Relaxed surfaces of SbBrPb2 (R-3m)

Miller indices refer to the conventional cell with roughly a = 4.5 Å, c = 22.2 Å. A slab's termination, or an adsorbate's site, needn't be the most stable one. Unless it was free, the lattice is the bulk crystal's, which may come from another functional.

A (0001) slab (4 Br, 8 Pb and 4 Sb atoms), relaxed in r2SCAN+rVV10:
16
Lattice="4.554 0 0 0 7.8877 0 0 0 29.1423" pbc="T T F"
Br 0 0.022 7.397
Pb 2.277 6.715 9.096
Pb 0 2.491 9.233
Sb 0 5.253 10.849
Sb 2.277 1.312 10.896
Pb 2.277 4.046 12.517
Pb 0 7.763 12.578
Br 0 2.561 14.592
Br 2.277 6.641 14.55
Pb 2.277 1.439 16.564
Pb 0 5.156 16.626
Sb 0 0.002 18.246
Sb 2.277 3.949 18.293
Pb 2.277 6.711 19.909
Pb 0 2.487 20.046
Br 2.277 1.293 21.745

A (0001) slab (2 Br, 4 Pb and 2 Sb atoms), relaxed in r2SCAN+rVV10 with the first 3 atoms held:
8
Lattice="4.554 0 0 -2.277 3.9438 0 0 0 27.1316" pbc="T T F"
Sb 2.277 1.315 10.891
Pb 0 0 12.56
Br 0 2.629 14.571
Br 0 0 7.436
Pb 0 2.629 9.016
Pb 2.277 1.315 16.228
Sb 0 0 18.072
Pb 0 2.629 19.617

A (10-14) slab (5 Br, 10 Pb and 5 Sb atoms), relaxed in r2SCAN+rVV10:
20
Lattice="4.554 0 0 0 9.0464 0 0 0 27.4547" pbc="T T F"
Sb 2.277 6.786 7.204
Br 2.277 2.229 7.413
Pb 0 4.744 7.431
Pb 0 8.91 7.528
Pb 2.277 6.929 10.284
Br 0 4.483 10.388
Pb 2.277 2.07 10.594
Sb 0 9.016 10.58
Pb 0 0.152 13.668
Sb 2.277 2.292 13.727
Br 2.277 6.816 13.727
Pb 0 4.433 13.787
Pb 2.277 2.515 16.861
Sb 0 4.615 16.875
Br 0 0.102 17.067
Pb 2.277 6.703 17.171
Pb 0 4.722 19.926
Br 2.277 2.356 20.042
Pb 0 8.887 20.024
Sb 2.277 6.846 20.251

A (10-17) slab (12 Br, 24 Pb and 12 Sb atoms), relaxed in r2SCAN+rVV10:
48
Lattice="9.1079 0 0 -2.277 11.7843 0 0 0 29.2014" pbc="T T F"
Br -0.006 6.881 7.384
Pb 2.133 4.717 8.08
Pb 6.966 4.711 8.088
Sb 0.001 2.562 8.287
Sb 4.55 2.638 8.336
Pb 2.354 0.701 9.142
Pb 6.748 0.71 9.139
Br 2.278 10.058 9.678
Br 6.833 10.072 9.783
Pb -0.003 7.839 10.276
Pb 4.557 7.86 10.4
Sb 2.274 5.745 10.937
Sb 6.835 5.747 10.944
Pb 0.002 3.65 11.228
Pb 4.553 3.663 11.236
Br 2.254 1.255 12.027
Br 6.854 1.254 12.026
Pb 2.279 10.706 12.914
Pb 6.834 10.679 12.883
Sb 4.555 8.634 13.344
Sb -0.002 8.67 13.389
Pb 2.234 6.577 13.889
Pb 6.874 6.58 13.907
Br 0.005 4.322 14.552
Br 4.549 4.383 14.649
Pb 2.32 2.128 15.313
Pb 6.788 2.124 15.294
Sb 4.556 0.035 15.812
Sb -0.001 0.071 15.858
Pb -0.002 9.782 16.287
Pb 4.551 9.81 16.319
Br 2.3 7.449 17.175
Br 6.807 7.451 17.175
Pb 0.001 5.042 17.966
Pb 4.552 5.055 17.974
Sb 2.28 2.96 18.265
Sb 6.826 2.958 18.257
Pb -0.003 0.845 18.801
Pb 4.557 0.866 18.925
Br 4.552 10.417 19.418
Br -0.001 10.431 19.524
Pb 2.2 8.004 20.059
Pb 6.913 7.994 20.062
Sb 0.004 6.066 20.865
Sb 4.553 6.143 20.914
Pb 2.421 3.987 21.121
Pb 6.696 3.994 21.113
Br 4.56 1.823 21.818

A (1 0 -1 10) slab (7 Br, 14 Pb and 7 Sb atoms), relaxed in r2SCAN+rVV10:
28
Lattice="4.554 0 0 0 15.0668 0 0 0 27.6105" pbc="T T F"
Pb 0 7.928 7.409
Sb 2.277 5.976 7.926
Br 0 13.643 8.131
Pb 2.277 11.784 8.999
Pb 0 4.257 9.17
Sb 0 9.635 9.886
Br 2.277 2.052 10.007
Pb 2.277 7.687 10.613
Pb 0 14.922 10.973
Br 0 5.406 11.832
Sb 2.277 12.926 11.821
Pb 0 10.937 12.657
Pb 2.277 3.222 13.038
Sb 0 1.302 13.805
Br 2.277 8.836 13.805
Pb 2.277 14.45 14.572
Pb 0 6.734 14.953
Sb 2.277 4.745 15.79
Br 0 12.265 15.778
Pb 0 2.749 16.638
Pb 2.277 9.984 16.997
Br 2.277 0.552 17.603
Sb 0 8.036 17.724
Pb 0 13.414 18.44
Pb 2.277 5.887 18.611
Br 0 4.028 19.479
Sb 2.277 11.696 19.684
Pb 0 9.744 20.202
